Relaxed surfaces of Mg2Mn3O8 (P63mc)

Miller indices refer to the conventional cell with roughly a = 5.8 Å, c = 9.2 Å. A slab's termination, or an adsorbate's site, needn't be the most stable one. Unless it was free, the lattice is the bulk crystal's, which may come from another functional.

A (10-10) slab (12 Mg, 18 Mn and 48 O atoms, net moment 54 μB), relaxed in r2SCAN+U:
78
Lattice="5.7506 0 0 0 9.2549 0 0 0 29.0776" pbc="T T F"
O 4.256 0.098 7.42
O 1.562 0.194 7.503
O 3.001 2.525 8
O 5.737 2.534 8.036
Mg 0.021 8.246 8.092
Mn 2.896 8.265 8.173
Mn 4.394 1.427 8.689
Mn 1.501 1.665 8.691
Mg 4.228 3.979 8.739
O 1.498 7.128 8.695
O 4.28 7.175 8.768
O 0.103 0.497 9.444
O 2.911 0.572 9.629
O 2.936 5.114 9.719
O 5.664 5.084 9.651
O 1.563 2.538 10.325
O 4.302 2.577 10.296
Mn 1.492 6.134 10.261
Mn 4.279 6.209 10.36
O 2.838 7.171 11.07
Mn 2.945 1.614 11.195
Mg 0.05 3.626 11.234
O 0.042 7.202 11.171
Mg 0.083 9.178 11.277
O 1.299 5.109 11.903
O 4.515 5.145 11.96
O 1.669 0.54 12.144
O 4.224 0.535 12.128
Mg 2.901 4.628 12.841
Mn 0.053 6.225 12.847
Mg 2.929 8.27 12.845
O 2.939 2.629 12.884
O 0.064 2.562 12.964
Mn 1.478 1.62 13.734
Mn 4.401 1.62 13.732
O 1.439 7.169 13.688
O 4.442 7.19 13.699
O 2.938 0.523 14.347
O 0.062 0.635 14.529
O 0.062 5.262 14.505
O 2.938 5.151 14.687
O 1.439 2.542 15.347
O 4.442 2.562 15.336
Mn 1.478 6.247 15.301
Mn 4.401 6.248 15.302
O 0.064 7.189 16.071
O 2.939 7.256 16.15
Mg 2.901 0 16.194
Mn 0.053 1.598 16.187
Mg 2.929 3.643 16.19
O 1.669 5.167 16.891
O 4.224 5.163 16.906
O 1.299 0.482 17.132
O 4.515 0.517 17.075
Mg 0.083 4.551 17.757
Mn 2.945 6.241 17.839
Mg 0.05 8.254 17.801
O 0.042 2.575 17.863
O 2.838 2.544 17.965
Mn 4.279 1.582 18.675
O 1.563 7.165 18.709
O 4.302 7.204 18.739
Mn 1.492 1.507 18.774
O 2.936 0.487 19.315
O 5.664 0.457 19.383
O 2.911 5.199 19.405
O 0.103 5.124 19.59
O 1.498 2.501 20.339
O 4.28 2.548 20.267
Mn 4.394 6.054 20.345
Mn 1.501 6.293 20.343
Mg 4.228 8.606 20.295
Mg 0.021 3.619 20.942
Mn 2.896 3.638 20.862
O 3.001 7.153 21.035
O 5.737 7.162 20.999
O 1.562 4.821 21.531
O 4.256 4.726 21.615
